Relaxed surfaces of ZnGaTlS4 (I-4)

Miller indices refer to the conventional cell with roughly a = 5.3 Å, c = 11.1 Å. A slab's termination, or an adsorbate's site, needn't be the most stable one. Unless it was free, the lattice is the bulk crystal's, which may come from another functional.

A (110) slab (8 Ga, 32 S, 8 Tl and 8 Zn atoms), relaxed in r2SCAN+rVV10:
56
Lattice="7.4879 0 0 0 11.1769 0 0 0 29.445" pbc="T T F"
Tl 5.655 1.372 6.291
S 4.51 10.006 7.309
S 6.612 10.004 7.302
S 1.877 6.53 8.415
S 1.898 1.25 8.749
S 5.669 6.893 8.933
Zn 7.275 0.133 9.121
Ga 3.95 0.154 9.103
S 5.569 1.674 9.27
Zn 3.678 5.809 9.495
Ga 0.124 5.86 9.474
Tl 1.899 2.718 10.81
S 3.511 9.915 10.903
S 7.317 4.245 10.969
Tl 5.586 8.512 10.994
S 0.209 9.896 10.993
S 3.967 4.22 11.078
S 1.91 6.942 12.576
S 5.653 1.41 12.663
Ga 0.005 0.052 12.831
Zn 3.735 0.058 12.813
Zn 0.004 5.599 12.897
Ga 3.733 5.588 12.9
S 1.835 1.414 13.008
S 5.579 6.944 13.034
S 3.529 4.275 14.746
Tl 1.871 8.408 14.673
S 3.958 9.864 14.699
S 7.274 9.863 14.655
Tl 5.617 2.82 14.772
S 0.213 4.275 14.79
S 1.909 1.356 16.411
S 5.653 7.002 16.437
Ga 3.755 0 16.545
Zn 7.484 0.01 16.548
Zn 3.753 5.646 16.632
Ga 7.483 5.64 16.614
S 1.835 6.998 16.782
S 5.578 1.353 16.869
S 3.521 9.809 18.367
Tl 1.902 2.923 18.451
S 3.977 4.327 18.542
S 7.279 4.308 18.452
S 0.171 9.834 18.476
Tl 5.589 8.307 18.635
Zn 3.81 0.221 19.95
Ga 7.364 0.272 19.971
S 1.919 7.262 20.175
Zn 0.213 5.721 20.324
Ga 3.538 5.742 20.342
S 1.818 1.305 20.512
S 5.59 6.839 20.696
S 5.611 0.942 21.03
S 0.876 4.415 22.143
S 2.978 4.418 22.136
Tl 1.833 6.961 23.154

A (103) slab (8 Ga, 32 S, 8 Tl and 8 Zn atoms), relaxed in r2SCAN+rVV10 with the first 18 atoms held:
56
Lattice="10.0656 0 0 2.7852 10.2167 0 0 0 26.5877" pbc="T T F"
S 3.955 2.906 11.246
S 5.348 8.014 11.246
S 7.4 1.916 12.266
S 8.793 7.024 12.266
Ga 8.991 0.293 12.532
Ga 10.383 5.401 12.532
S 0.959 1.242 12.973
S 2.352 6.351 12.973
Tl 3.958 4.409 13.294
Tl 5.35 9.517 13.294
S 4.909 0.216 13.643
S 6.301 5.325 13.643
Zn 7.598 3.417 14.056
Zn 8.991 8.525 14.056
S 9.843 4.045 14.293
S 11.236 9.153 14.293
S 3.222 3.055 15.313
S 4.615 8.163 15.313
Tl 1.432 3.285 7.452
S 4.429 3.181 7.577
S 9.171 6.833 7.997
S 5.077 7.455 8.005
S 8 1.642 8.086
Zn 5.775 1.526 8.305
Zn 7.104 6.418 8.616
S 3.515 6.359 8.941
S 1.412 0.864 9.108
Ga 4.593 4.276 9.491
Ga 5.587 9.41 9.463
S 7.744 10.083 9.658
Tl 9.525 8.198 10.025
Tl 8.254 3.038 10.059
S 6.581 5.002 10.285
S 10.536 4.158 10.596
S 11.789 9.256 10.607
Zn 1.741 2.186 10.948
Zn 3.108 7.457 11.049
Ga 6.205 6.585 15.528
Ga 4.785 1.382 15.596
S 6.827 2.401 16.072
S 8.217 7.496 16.081
S 1.986 6.192 16.339
Tl 8.399 0.384 16.395
Tl 9.572 5.406 16.424
S 0.827 1.055 16.85
Zn 5.2 9.57 17.047
Zn 3.378 4.499 17.106
S 4.451 0.182 17.464
S 5.36 5.771 17.633
Ga 2.409 7.687 17.858
Ga 0.949 2.803 18.206
S 9.157 3.965 18.427
S 11.067 9.18 18.537
S 4.581 7.48 18.598
Tl 5.527 2.272 19.135
S 2.799 3.532 19.107
